Relaxed surfaces of Th2N2S (P-3m1)

Miller indices refer to the conventional cell with roughly a = 4.0 Å, c = 7.0 Å. A slab's termination, or an adsorbate's site, needn't be the most stable one. Unless it was free, the lattice is the bulk crystal's, which may come from another functional.

A (01-11) slab (10 N, 5 S and 10 Th atoms), relaxed in r2SCAN:
25
Lattice="4.0177 0 0 -2.0088 7.7745 0 0 0 29.914" pbc="T T F"
N 2.009 4.317 8.039
S 0 0.017 8.637
Th 0 5.347 8.599
Th 2.009 2.296 8.998
N 0 3.246 9.76
N 0 5.964 10.903
Th 2.009 6.989 11.664
S 2.009 1.545 11.852
Th 0 3.858 12.028
N 2.009 4.892 12.781
N 2.009 7.547 14.018
Th 2.009 0.787 14.813
S 0 3.114 14.957
Th 2.009 5.442 15.101
N 0 6.456 15.896
N 2.009 1.336 17.134
Th 0 2.371 17.886
S 2.009 4.684 18.062
Th 0 7.015 18.25
N 0 0.265 19.011
N 0 2.983 20.154
Th 2.009 3.933 20.916
Th 0 0.882 21.315
S 0 6.212 21.277
N 2.009 1.912 21.875

A (01-12) slab (24 N, 12 S and 24 Th atoms), relaxed in r2SCAN:
60
Lattice="8.0354 0 0 0 9.8368 0 0 0 30.3752" pbc="T T F"
S 0 9.415 7.882
N 0 6.116 8.247
N 4.018 6.349 8.272
Th 1.914 7.365 8.468
Th 6.121 7.365 8.468
Th 4.018 4.717 9.815
Th 0 4.608 9.866
S 2.047 2.436 10.211
S 5.989 2.436 10.211
N 1.988 5.817 10.243
N 6.047 5.817 10.243
N 2.073 8.777 10.411
N 5.963 8.777 10.411
Th 0 0.178 10.698
Th 4.018 0.205 10.912
Th 2.008 7.178 12.17
Th 6.028 7.178 12.17
N 0 8.384 12.494
N 4.018 8.41 12.591
S 4.018 4.935 12.743
S 0 4.933 12.789
N 0 1.472 12.862
N 4.018 1.467 12.903
Th 1.994 2.671 13.313
Th 6.042 2.671 13.313
Th 0 9.64 14.531
Th 4.018 9.641 14.606
N 2 1.01 14.999
N 6.035 1.01 14.999
S 1.999 7.384 15.188
S 6.036 7.384 15.188
N 2 3.921 15.376
N 6.035 3.921 15.376
Th 0 5.128 15.844
Th 4.018 5.128 15.769
Th 1.994 2.261 17.062
Th 6.042 2.261 17.062
N 0 3.46 17.514
N 4.018 3.465 17.472
S 0 9.836 17.586
S 4.018 9.833 17.632
N 4.018 6.358 17.784
N 0 6.384 17.881
Th 2.008 7.591 18.205
Th 6.028 7.591 18.205
Th 4.018 4.727 19.463
Th 0 4.754 19.677
N 2.073 5.992 19.964
N 5.963 5.992 19.964
N 1.988 8.952 20.132
N 6.047 8.952 20.132
S 2.047 2.496 20.165
S 5.989 2.496 20.165
Th 0 0.324 20.509
Th 4.018 0.215 20.56
Th 1.914 7.404 21.907
Th 6.121 7.404 21.907
N 4.018 8.42 22.103
N 0 8.652 22.128
S 0 5.354 22.493
